Relaxed surfaces of InOs3Sc4 (P4/mmm)

Miller indices refer to the conventional cell with roughly a = 6.5 Å, c = 3.3 Å. A slab's termination, or an adsorbate's site, needn't be the most stable one. Unless it was free, the lattice is the bulk crystal's, which may come from another functional.

A (100) slab (2 In, 6 Os and 8 Sc atoms), relaxed in r2SCAN with the first 8 atoms held:
16
Lattice="3.3153 0 0 0 6.5251 0 0 0 26.2222" pbc="T T F"
Sc 1.658 1.728 10.519
Sc 1.658 4.797 10.519
In 0 0 12.247
Os 0 3.263 12.247
Sc 1.658 1.728 13.975
Sc 1.658 4.797 13.975
Os 0 0 15.51
Os 0 3.263 15.51
Sc 1.658 1.622 7.49
Sc 1.658 4.904 7.49
Os 0 0 8.922
Os 0 3.263 8.887
Sc 1.658 1.691 17.078
Sc 1.658 4.834 17.078
Os 0 3.263 18.459
In 0 0 19.087

A (100) slab (4 In, 12 Os and 16 Sc atoms), relaxed in r2SCAN:
32
Lattice="3.3153 0 0 0 13.0503 0 0 0 27.9503" pbc="T T F"
In 0 0.514 6.909
Os 0 3.099 7.815
Sc 1.658 4.81 9.076
Sc 1.658 1.632 9.249
Sc 1.658 8.104 9.202
Sc 1.658 11.448 9.211
Os 0 6.532 10.636
Os 0 9.75 10.602
Os 0 3.247 10.707
Os 0 12.977 10.778
Sc 1.658 4.79 12.194
Sc 1.658 8.238 12.225
Sc 1.658 1.736 12.288
Sc 1.658 11.269 12.254
Os 0 3.25 13.974
In 0 6.488 13.977
Os 0 9.775 13.976
In 0 13.014 13.973
Sc 1.658 1.713 15.725
Sc 1.658 4.744 15.696
Sc 1.658 8.261 15.662
Sc 1.658 11.315 15.757
Os 0 6.452 17.172
Os 0 9.773 17.243
Os 0 0.007 17.314
Os 0 3.225 17.349
Sc 1.658 1.579 18.748
Sc 1.658 4.923 18.739
Sc 1.658 8.157 18.701
Sc 1.658 11.335 18.874
Os 0 9.624 20.135
In 0 7.039 21.041

A (110) slab (6 In, 18 Os and 24 Sc atoms), relaxed in r2SCAN with the first 16 atoms held:
48
Lattice="6.6305 0 0 0 9.2279 0 0 0 26.5718" pbc="T T F"
Os 0 0 12.064
Os 3.315 0 12.064
Sc 1.658 2.17 12.064
Sc 4.973 2.17 12.064
In 0 4.614 12.064
In 3.315 4.614 12.064
Sc 1.658 7.058 12.064
Sc 4.973 7.058 12.064
Sc 1.658 0 14.234
Sc 4.973 0 14.234
Os 0 2.307 14.371
Os 3.315 2.307 14.371
Os 0 6.921 14.371
Os 3.315 6.921 14.371
Sc 1.658 4.614 14.508
Sc 4.973 4.614 14.508
In 0 0 7.345
In 3.315 0 7.345
Sc 1.658 2.535 7.51
Sc 4.973 2.535 7.507
Sc 1.658 6.693 7.507
Sc 4.973 6.693 7.51
Os 0 4.614 7.582
Os 3.315 4.614 7.582
Os 0.001 2.295 9.729
Os 3.314 2.295 9.729
Sc 1.658 4.615 9.685
Sc 4.973 4.613 9.685
Os 3.316 6.933 9.729
Os 6.629 6.933 9.729
Sc 1.658 -0.001 9.862
Sc 4.973 0.001 9.862
Sc 4.973 2.444 16.501
Sc 1.658 6.784 16.501
Sc 1.658 2.432 16.642
Sc 4.973 6.796 16.642
Os 0 4.614 16.766
Os 3.315 4.614 16.766
In 0 0 16.924
In 3.315 0 16.924
Os 3.746 2.218 18.797
Os 6.2 2.218 18.797
Os 0.431 7.01 18.797
Os 2.885 7.01 18.797
Sc 1.658 4.376 19.016
Sc 4.973 4.852 19.016
Sc 1.658 0.504 19.463
Sc 4.973 8.724 19.463

A (210) slab (4 In, 12 Os and 16 Sc atoms), relaxed in r2SCAN with the first 12 atoms held:
32
Lattice="3.3153 0 0 0 14.5906 0 0 0 26.3994" pbc="T T F"
Sc 1.658 12.445 11.567
Sc 1.658 5.237 11.741
Os 0 0 12.427
Os 0 7.295 12.427
Sc 1.658 9.354 13.113
Sc 1.658 2.145 13.286
Os 0 4.377 13.886
In 0 11.673 13.886
Sc 1.658 6.609 14.486
Sc 1.658 13.991 14.659
Os 0 1.459 15.345
Os 0 8.754 15.345
In 0 7.061 7.428
Sc 1.658 14.163 7.497
Os 0 1.484 8.352
Sc 1.658 3.816 8.45
Sc 1.658 10.996 8.908
Os 0 13.118 9.423
Os 0 5.688 9.638
Sc 1.658 7.984 10.248
Sc 1.658 0.604 10.309
In 0 2.966 10.862
Os 0 10.216 10.935
Sc 1.658 3.571 15.991
Sc 1.658 10.895 16.131
Os 0 13.108 16.816
Sc 1.658 0.75 17.477
Sc 1.658 8.209 17.477
In 0 5.552 17.757
Os 0 2.838 17.929
Os 0 10.277 18.12
Sc 1.658 12.274 18.772

A (310) slab (5 In, 15 Os and 20 Sc atoms), relaxed in r2SCAN with the first 16 atoms held:
40
Lattice="3.3153 0 0 0 20.6343 0 0 0 26.1876" pbc="T T F"
Sc 1.658 3.156 11.454
In 0 8.254 11.577
Os 0 18.571 11.577
Sc 1.658 13.351 11.699
Sc 1.658 20.512 12.547
Os 0 5.159 12.609
Os 0 15.476 12.609
Sc 1.658 10.44 12.67
Sc 1.658 17.6 13.518
In 0 2.063 13.64
Os 0 12.381 13.64
Sc 1.658 7.161 13.763
Sc 1.658 14.322 14.611
Sc 1.658 4.249 14.733
Os 0 9.285 14.672
Os 0 19.603 14.672
In 0 19.777 7.016
Sc 1.658 5.452 7.659
Sc 1.658 2.105 8.598
In 0 12.693 8.598
Os 0 7.189 8.793
Os 0 17.745 8.84
Sc 1.658 9.454 9.266
Os 0 4.137 9.416
Sc 1.658 19.634 9.636
Os 0 1.108 10.55
Sc 1.658 6.05 10.589
Sc 1.658 16.534 10.607
Os 0 11.148 10.674
Sc 1.658 11.379 15.647
Sc 1.658 0.965 15.755
Os 0 6.215 15.801
Os 0 13.356 16.427
Sc 1.658 8.253 16.554
In 0 16.04 16.709
Sc 1.658 18.73 16.685
Os 0 3.097 16.754
Os 0 0.065 17.644
Sc 1.658 5.068 17.64
Sc 1.658 1.91 18.596
